Relaxed structures from a DFT study of one Fe atom on free-standing monolayer h-BN with a single N vacancy

They can include metastable forms and reference structures, such as a clean host or a free molecule. Learned potentials proposed many of the starting structures, and made any amorphous part.

A slab (B36FeN35, net moment 3 μB), relaxed in r2SCAN+rVV10:
72
Lattice="14.9964 0 0 -7.4982 12.9873 0 0 0 14" pbc="T T F"
B 6.23 0.711 6.118
B 8.731 0.712 6.13
N 6.23 2.154 6.113
N 8.73 2.155 6.14
B 4.98 2.876 6.133
B 7.48 2.876 6.119
N 4.98 4.319 6.113
N 7.48 4.319 6.126
B 3.731 5.041 6.118
B 6.23 5.041 6.119
N 1.232 6.483 6.118
N 3.731 6.484 6.104
N 6.231 6.484 6.14
B -0.018 7.206 6.122
B 2.482 7.206 6.102
B 4.982 7.207 6.13
N -0.017 8.649 6.101
N 2.483 8.649 6.101
B -1.267 9.37 6.121
B 1.233 9.371 6.097
B 3.733 9.371 6.149
N -1.268 10.813 6.118
N 1.233 10.814 6.101
B -0.017 11.534 6.102
B 2.484 11.535 6.149
N -0.017 12.977 6.103
B 3.733 0.711 6.237
N 3.73 2.154 6.198
B 2.481 2.878 6.237
B 9.98 2.876 6.192
N -0.019 4.319 6.246
N 2.481 4.32 6.159
N 9.979 4.319 6.173
N 12.478 4.322 6.232
B -1.268 5.042 6.21
B 1.231 5.04 6.171
B 8.73 5.041 6.151
B 11.229 5.041 6.184
N -1.267 6.484 6.151
N 8.73 6.484 6.173
N 11.23 6.484 6.164
B -2.517 7.206 6.153
B 7.48 7.206 6.192
B 9.98 7.205 6.184
N -2.517 8.649 6.151
N 4.982 8.649 6.166
N 9.982 8.646 6.232
B -3.766 9.369 6.21
N -3.768 10.812 6.245
N 3.733 10.814 6.195
B -2.518 11.534 6.17
N -2.517 12.977 6.159
N 2.483 12.978 6.166
B 11.229 0.711 6.28
N 11.228 2.156 6.283
B 12.476 2.882 6.333
N 7.481 8.646 6.283
B 6.229 9.37 6.28
B 8.734 9.364 6.333
N 1.236 2.162 6.401
B -0.02 2.882 6.395
N 6.224 10.806 6.427
B -5.013 11.53 6.395
B 4.978 11.533 6.355
N -5.008 12.977 6.4
N 4.971 12.975 6.427
N 13.723 2.171 6.503
N 8.741 10.799 6.503
B 1.269 0.733 6.665
B 13.666 0.742 6.769
B 7.474 11.465 6.769
Fe 0.004 0.003 7.903

A slab (B36FeN35, net moment 3 μB), relaxed in r2SCAN+rVV10:
72
Lattice="14.9964 0 0 -7.4982 12.9873 0 0 0 14" pbc="T T F"
Fe 0.004 0.003 6.097
B 13.665 0.742 7.23
B 7.475 11.465 7.231
B 1.269 0.733 7.335
N 13.722 2.171 7.496
N 8.741 10.799 7.498
N 1.236 2.162 7.6
B -0.02 2.882 7.605
N 6.224 10.806 7.573
B -5.013 11.53 7.606
B 4.978 11.533 7.645
N -5.008 12.977 7.6
N 4.971 12.975 7.572
B 11.228 0.711 7.72
N 11.228 2.157 7.716
B 12.476 2.882 7.666
N 7.481 8.646 7.718
B 6.23 9.37 7.721
B 8.734 9.364 7.667
B 3.733 0.711 7.764
N 3.73 2.154 7.803
B 2.481 2.878 7.763
B 9.98 2.876 7.807
N -0.019 4.319 7.754
N 2.481 4.32 7.842
N 9.979 4.319 7.826
N 12.478 4.322 7.767
B -1.268 5.042 7.79
B 1.231 5.04 7.83
B 8.73 5.041 7.848
B 11.229 5.041 7.815
N -1.267 6.484 7.849
N 8.73 6.484 7.827
N 11.23 6.484 7.835
B -2.517 7.205 7.847
B 7.48 7.206 7.808
B 9.98 7.205 7.815
N -2.517 8.649 7.849
N 4.982 8.649 7.834
N 9.982 8.646 7.768
B -3.766 9.369 7.79
N -3.768 10.812 7.755
N 3.733 10.814 7.805
B -2.518 11.534 7.83
N -2.517 12.977 7.842
N 2.483 12.978 7.833
B 6.231 0.711 7.882
B 8.731 0.712 7.87
N 6.23 2.154 7.888
N 8.73 2.155 7.86
B 4.98 2.876 7.868
B 7.48 2.876 7.881
N 4.98 4.319 7.888
N 7.48 4.319 7.874
B 3.731 5.041 7.883
B 6.23 5.041 7.881
N 1.231 6.483 7.882
N 3.731 6.484 7.897
N 6.231 6.484 7.86
B -0.018 7.205 7.879
B 2.482 7.206 7.898
B 4.982 7.207 7.87
N -0.017 8.649 7.899
N 2.483 8.649 7.899
B -1.267 9.37 7.879
B 1.233 9.371 7.903
B 3.733 9.372 7.851
N -1.268 10.813 7.882
N 1.233 10.814 7.899
B -0.017 11.534 7.898
B 2.484 11.535 7.851
N -0.017 12.977 7.897
